Relaxed structures: Fm-3m Pt(111) on P42/mcm AgTaF6(102)

10 cells of Pt(111) on 1 of AgTaF6(102), with [1-21] along [010]; the film is strained by +2.7% and −2.5% in the plane and −0.1% along its normal. The learned potential PET-MAD placed the film on the substrate, for up to three pairs of terminations. DFT then relaxed up to 6 Å on each side of the interface, with the rest of the substrate held and the rest of the film rigid, and the same atoms of each slab alone.

The slab of P42/mcm AgTaF6(102) alone (12 Ag, 72 F and 12 Ta atoms), relaxed in r2SCAN+rVV10:
96
Lattice="4.9509 0 0 0 13.5685 0 0 0 34.56" pbc="T T F"
F 3.425 0.678 6.988
F 1.529 7.424 6.97
F 3.648 5.95 7.967
F 1.317 12.745 7.968
F 3.524 8.758 8.133
F 1.431 1.985 8.168
Ta 2.535 0.473 8.615
Ta 2.424 7.249 8.599
Ag 0.07 3.769 8.937
Ag 4.858 10.542 8.95
F 1.269 5.816 9.133
F 3.698 12.606 9.129
F 3.79 1.663 9.485
F 1.169 8.448 9.454
F 1.616 0.422 10.311
F 3.34 7.22 10.297
F 3.346 4.402 10.507
F 1.604 11.178 10.505
F 1.073 3.183 11.252
F 3.873 9.955 11.256
F 1.515 5.771 11.9
F 3.441 12.544 11.893
Ag 0.061 0.762 12.027
Ag 4.875 7.537 12.034
Ta 2.458 4.142 12.176
Ta 2.49 10.922 12.177
F 3.405 2.506 12.407
F 1.541 9.286 12.409
F 3.829 5.083 13.097
F 1.121 11.867 13.097
F 1.516 3.879 13.805
F 3.435 10.664 13.805
F 1.516 1.138 13.923
F 3.435 7.923 13.923
F 1.121 6.719 14.63
F 3.829 13.504 14.63
F 3.435 2.539 15.235
F 1.516 9.323 15.235
Ta 2.475 0.923 15.556
Ag 0 4.315 15.556
Ta 2.475 7.708 15.556
Ag 0 11.1 15.556
F 3.435 6.091 15.877
F 1.516 12.876 15.877
F 1.121 1.911 16.482
F 3.829 8.696 16.482
F 3.435 0.708 17.19
F 1.516 7.492 17.19
F 1.516 4.751 17.308
F 3.435 11.536 17.308
F 3.829 3.548 18.015
F 1.121 10.332 18.015
F 3.435 6.152 18.62
F 1.516 12.936 18.62
Ag 0 1.144 18.941
Ta 2.475 4.536 18.941
Ag 0 7.928 18.941
Ta 2.475 11.32 18.941
F 1.516 2.92 19.262
F 3.435 9.704 19.262
F 1.121 5.524 19.867
F 3.829 12.309 19.867
F 3.435 4.321 20.575
F 1.516 11.105 20.575
F 3.435 1.58 20.692
F 1.516 8.364 20.692
F 1.121 0.377 21.4
F 3.829 7.161 21.4
F 1.544 2.959 22.073
F 3.418 9.732 22.093
Ta 2.489 1.327 22.321
Ta 2.458 8.101 22.322
Ag 0.045 11.511 22.401
Ag 4.879 4.696 22.479
F 1.478 6.496 22.585
F 3.399 13.246 22.598
F 3.897 2.261 23.233
F 1.094 9.087 23.254
F 1.609 1.098 23.996
F 3.353 7.805 23.98
F 3.205 4.978 24.115
F 1.463 11.859 24.233
F 0.98 3.854 24.947
F 3.578 10.526 25.107
F 1.23 6.467 25.352
F 3.622 13.171 25.351
Ag 0.045 8.523 25.544
Ag 4.859 1.666 25.575
Ta 2.314 4.956 25.825
Ta 2.398 11.817 25.921
F 3.33 3.38 26.237
F 1.225 10.383 26.428
F 3.603 6.159 26.494
F 1.234 13.188 26.534
F 1.42 4.756 27.45
F 3.267 11.651 27.561

The strained slab of Fm-3m Pt(111) alone (60 Pt atoms), relaxed in r2SCAN+rVV10:
60
Lattice="4.9509 0 0 0 13.5685 0 0 0 25.6" pbc="T T F"
Pt 3.716 0.138 7.191
Pt 1.239 1.495 7.191
Pt 3.716 2.852 7.19
Pt 1.241 4.208 7.19
Pt 3.714 5.565 7.191
Pt 1.239 6.922 7.191
Pt 3.716 8.279 7.191
Pt 1.24 9.636 7.19
Pt 3.716 10.993 7.19
Pt 1.242 12.349 7.191
Pt 0.383 0.134 9.456
Pt 2.858 1.491 9.456
Pt 0.382 2.848 9.456
Pt 2.857 4.205 9.456
Pt 0.383 5.562 9.456
Pt 2.858 6.919 9.456
Pt 0.383 8.276 9.456
Pt 2.858 9.632 9.456
Pt 0.382 10.989 9.455
Pt 2.858 12.346 9.456
Pt 2.015 0.132 11.691
Pt 4.49 1.489 11.691
Pt 2.015 2.845 11.691
Pt 4.491 4.202 11.69
Pt 2.015 5.559 11.691
Pt 4.491 6.916 11.691
Pt 2.016 8.273 11.691
Pt 4.491 9.63 11.691
Pt 2.015 10.987 11.691
Pt 4.49 12.344 11.691
Pt 3.646 0.131 13.922
Pt 1.171 1.487 13.922
Pt 3.646 2.844 13.922
Pt 1.171 4.201 13.922
Pt 3.646 5.558 13.922
Pt 1.171 6.915 13.922
Pt 3.646 8.272 13.922
Pt 1.171 9.628 13.922
Pt 3.646 10.985 13.922
Pt 1.171 12.342 13.922
Pt 0.332 0.13 16.166
Pt 2.808 1.487 16.166
Pt 0.332 2.844 16.166
Pt 2.808 4.201 16.166
Pt 0.332 5.558 16.166
Pt 2.808 6.914 16.166
Pt 0.332 8.271 16.166
Pt 2.808 9.628 16.166
Pt 0.332 10.985 16.166
Pt 2.808 12.342 16.166
Pt 1.975 0.132 18.451
Pt 4.451 1.489 18.451
Pt 1.975 2.846 18.451
Pt 4.451 4.203 18.451
Pt 1.975 5.56 18.451
Pt 4.451 6.917 18.451
Pt 1.975 8.274 18.451
Pt 4.451 9.63 18.451
Pt 1.975 10.987 18.451
Pt 4.451 12.344 18.451
